Relaxed structures: I41/amd Mo2N(100) on Fdd2 Y3Ge5(001)

3 cells of Mo2N(100) on 2 of Y3Ge5(001), with [011] along [110]; the film is strained by +2.9% and −4.3% in the plane and −0.3% along its normal. The learned potential PET-MAD placed the film on the substrate, for up to three pairs of terminations. DFT then relaxed up to 6 Å on each side of the interface, with the rest of the substrate held and the rest of the film rigid, and the same atoms of each slab alone.

The interface (40 Ge, 72 Mo, 36 N and 24 Y atoms), relaxed in r2SCAN+rVV10:
172
Lattice="2.8722 8.6555 0 -11.4888 0 0 0 0 38.4" pbc="T T F"
Ge -10.05 1.596 6.627
Ge -4.306 1.596 6.627
Ge -4.306 7.066 6.626
Ge 1.439 7.066 6.626
Y -7.223 1.355 7.649
Y -1.478 1.355 7.649
Y -7.135 7.3 7.662
Y -1.39 7.3 7.662
Y -4.307 4.33 7.865
Y 1.438 4.33 7.865
Ge -7.18 4.328 8.526
Ge -1.435 4.328 8.526
Ge -10.226 1.289 9.056
Ge -4.482 1.289 9.056
Ge -4.136 7.368 9.057
Ge 1.608 7.368 9.057
Ge -8.529 2.829 10.11
Ge -2.785 2.829 10.11
Ge -5.833 5.826 10.109
Ge -0.089 5.826 10.109
Y -5.781 2.88 11.191
Y -0.037 2.88 11.191
Y -8.582 5.777 11.188
Y -2.837 5.777 11.188
Y -8.617 0.001 11.276
Y -2.873 0.001 11.276
Ge -5.744 0 12.082
Ge 0 0 12.082
Ge -8.963 3.21 12.591
Ge -3.218 3.21 12.591
Ge -5.398 5.446 12.591
Ge 0.346 5.446 12.591
Ge -7.186 1.514 13.536
Ge -1.441 1.514 13.536
Ge -7.175 7.142 13.536
Ge -1.431 7.142 13.536
Y -10.093 1.361 14.627
Y -4.369 1.394 14.638
Y -4.274 7.289 14.623
Y 1.496 7.285 14.627
Y -7.178 4.326 14.73
Y -1.442 4.33 14.674
Ge -10.024 4.365 15.125
Ge -4.325 4.317 15.158
Ge -1.144 7.453 16.013
Ge -7.438 1.23 16.054
Ge -1.707 1.232 16.067
Ge -6.926 7.417 16.093
Ge 0.127 2.934 16.7
Ge -2.954 5.773 16.721
Ge -5.642 2.888 16.914
Ge -8.735 5.765 16.893
Y -8.628 2.919 18.21
Y -0.029 5.739 18.189
Y -2.858 8.634 18.226
Y -2.901 2.871 18.339
Y -5.776 5.696 18.338
Y 2.813 8.632 18.338
Ge -8.593 0.038 18.899
Ge 0.016 2.906 19.118
Ge -2.861 5.772 19.134
Ge -0.126 8.524 19.242
Ge -5.886 2.744 19.407
Ge -8.76 5.631 19.394
N -0.007 0.002 20.875
N -2.865 2.88 20.901
Mo -1.365 4.398 20.931
N -5.735 5.79 20.878
Mo -4.23 7.296 20.937
Mo -9.99 1.513 20.953
Mo -1.485 7.163 21.044
Mo -1.643 1.235 21.076
Mo -7.284 1.349 21.053
Mo -4.359 1.371 21.061
Mo -4.471 4.161 21.083
Mo 1.334 4.232 21.059
Mo -7.227 4.282 21.064
Mo -7.369 7.037 21.055
Mo 1.351 7.16 21.056
N -5.881 8.52 21.107
N -0.158 2.742 21.24
N -2.973 5.668 21.252
Mo -2.968 2.795 23.043
Mo -5.829 5.683 23.017
Mo 2.785 8.565 23.029
Mo -2.845 0.028 23.095
Mo -8.839 2.663 23.112
Mo -5.703 2.932 23.09
Mo -0.222 5.553 23.119
Mo -8.573 5.814 23.084
N -1.47 7.186 23.149
Mo -3.1 8.438 23.104
Mo -5.845 8.564 23.149
N -4.481 1.277 23.157
N -7.194 1.435 23.156
Mo -0.087 2.781 23.206
N -7.344 4.165 23.163
N 1.425 4.315 23.159
Mo -2.988 5.659 23.211
N 1.272 7.044 23.153
Mo -10.059 1.436 25.229
N -2.937 2.824 25.22
Mo -1.445 4.324 25.241
N -5.811 5.712 25.209
Mo -4.317 7.211 25.234
N 2.805 8.593 25.207
Mo -1.699 1.182 25.277
Mo -7.328 1.3 25.269
Mo -4.433 1.323 25.298
N -0.22 2.67 25.314
Mo -4.573 4.072 25.256
Mo -7.306 4.211 25.299
Mo 1.287 4.188 25.268
N -3.097 5.551 25.328
Mo -7.443 6.955 25.271
Mo -1.587 7.067 25.275
Mo 1.308 7.091 25.298
N -5.961 8.442 25.273
Mo -3.02 2.746 27.347
Mo -0.133 2.76 27.348
Mo -5.777 2.862 27.349
Mo -5.893 5.631 27.347
Mo -3.005 5.645 27.348
Mo -8.649 5.747 27.349
Mo -5.878 8.53 27.348
Mo 2.724 8.516 27.347
Mo -0.032 8.632 27.349
N -4.515 1.248 27.439
N -7.258 1.372 27.437
Mo -8.865 2.643 27.355
N -7.387 4.133 27.439
N 1.358 4.257 27.437
Mo -0.249 5.528 27.355
N 1.23 7.018 27.439
N -1.514 7.142 27.437
Mo -3.121 8.413 27.355
Mo -1.731 1.153 29.495
Mo -10.047 1.457 29.489
N -0.219 2.678 29.459
N -2.945 2.818 29.454
Mo -4.603 4.038 29.495
Mo -1.43 4.342 29.489
N -3.091 5.563 29.459
N -5.817 5.703 29.454
Mo -7.476 6.924 29.495
Mo -4.303 7.227 29.489
N -5.963 8.448 29.459
N 2.8 8.588 29.454
Mo -7.309 1.329 29.578
Mo -4.473 1.283 29.581
Mo -7.345 4.168 29.581
Mo 1.308 4.214 29.578
Mo -1.564 7.099 29.578
Mo 1.272 7.053 29.581
Mo -5.937 2.695 31.531
Mo -0.234 2.656 31.458
Mo -8.718 2.793 31.533
Mo -2.927 2.836 31.455
Mo -3.107 5.541 31.458
Mo -8.809 5.58 31.531
Mo -5.8 5.721 31.455
Mo -0.101 5.678 31.533
Mo -5.979 8.426 31.458
Mo -0.192 8.466 31.531
Mo -2.973 8.563 31.533
Mo 2.817 8.606 31.455
N -4.349 1.403 31.847
N -7.221 4.288 31.847
N 1.395 7.173 31.847
N -7.435 1.2 31.853
N 1.182 4.085 31.853
N -1.691 6.971 31.853

The strained slab of I41/amd Mo2N(100) alone (72 Mo and 36 N atoms), relaxed in r2SCAN+rVV10:
108
Lattice="2.8722 8.6555 0 -11.4888 0 0 0 0 25.6" pbc="T T F"
N -3.118 2.637 7.337
N -0.031 2.855 7.342
N -5.99 5.523 7.337
N -2.903 5.741 7.342
N 2.626 8.408 7.337
N -5.776 8.626 7.342
Mo -4.57 1.177 7.596
Mo -10.234 1.266 7.629
Mo -1.534 1.341 7.628
Mo -7.195 1.432 7.594
Mo -7.442 4.062 7.596
Mo -4.406 4.226 7.628
Mo -1.617 4.151 7.629
Mo 1.422 4.317 7.594
Mo 1.174 6.948 7.596
Mo -4.489 7.036 7.629
Mo -7.278 7.111 7.628
Mo -1.45 7.202 7.594
N -4.502 1.247 9.605
N -7.264 1.361 9.602
Mo -0.156 2.731 9.586
Mo -2.992 2.763 9.584
N -7.374 4.132 9.605
N 1.353 4.246 9.602
Mo -5.864 5.648 9.584
Mo -3.028 5.616 9.586
N 1.243 7.017 9.605
N -1.519 7.132 9.602
Mo -5.9 8.501 9.586
Mo 2.753 8.533 9.584
Mo -8.889 2.615 9.675
Mo -5.749 2.877 9.669
Mo -0.272 5.5 9.675
Mo -8.622 5.762 9.669
Mo -3.145 8.385 9.675
Mo -0.005 8.648 9.669
N -0.205 2.678 11.716
N -2.951 2.809 11.712
N -3.077 5.563 11.716
N -5.823 5.694 11.712
N -5.949 8.448 11.716
N 2.794 8.579 11.712
Mo -1.698 1.184 11.77
Mo -7.315 1.307 11.776
Mo -4.457 1.294 11.779
Mo -10.074 1.418 11.764
Mo -4.57 4.069 11.77
Mo -7.329 4.179 11.779
Mo 1.302 4.192 11.776
Mo -1.457 4.303 11.764
Mo -7.442 6.954 11.77
Mo -1.571 7.077 11.776
Mo 1.288 7.064 11.779
Mo -4.329 7.189 11.764
Mo -8.867 2.633 13.837
Mo -3.022 2.736 13.83
Mo -0.135 2.749 13.831
Mo -5.778 2.852 13.832
Mo -0.25 5.518 13.837
Mo -5.894 5.621 13.83
Mo -3.007 5.635 13.831
Mo -8.65 5.737 13.832
Mo -3.122 8.403 13.837
Mo -5.879 8.52 13.831
Mo 2.723 8.506 13.83
Mo -0.034 8.622 13.832
N -4.516 1.238 13.922
N -7.26 1.362 13.919
N -7.389 4.123 13.922
N 1.357 4.247 13.919
N 1.228 7.008 13.922
N -1.515 7.132 13.919
N -0.22 2.668 15.941
N -2.946 2.808 15.936
N -3.092 5.553 15.941
N -5.818 5.693 15.936
N -5.965 8.438 15.941
N 2.798 8.578 15.936
Mo -1.733 1.143 15.977
Mo -10.048 1.447 15.971
Mo -4.605 4.028 15.977
Mo -1.432 4.332 15.971
Mo -7.477 6.914 15.977
Mo -4.304 7.217 15.971
Mo -7.31 1.319 16.06
Mo -4.474 1.273 16.063
Mo -7.346 4.158 16.063
Mo 1.307 4.204 16.06
Mo 1.27 7.043 16.063
Mo -1.565 7.089 16.06
Mo -0.236 2.646 17.94
Mo -2.929 2.826 17.938
Mo -3.108 5.531 17.94
Mo -5.801 5.711 17.938
Mo -5.98 8.416 17.94
Mo 2.816 8.596 17.938
Mo -5.938 2.685 18.014
Mo -8.719 2.783 18.015
Mo -8.81 5.57 18.014
Mo -0.102 5.668 18.015
Mo -0.194 8.456 18.014
Mo -2.975 8.553 18.015
N -7.436 1.19 18.335
N -4.35 1.393 18.33
N 1.18 4.075 18.335
N -7.223 4.278 18.33
N -1.692 6.961 18.335
N 1.394 7.163 18.33
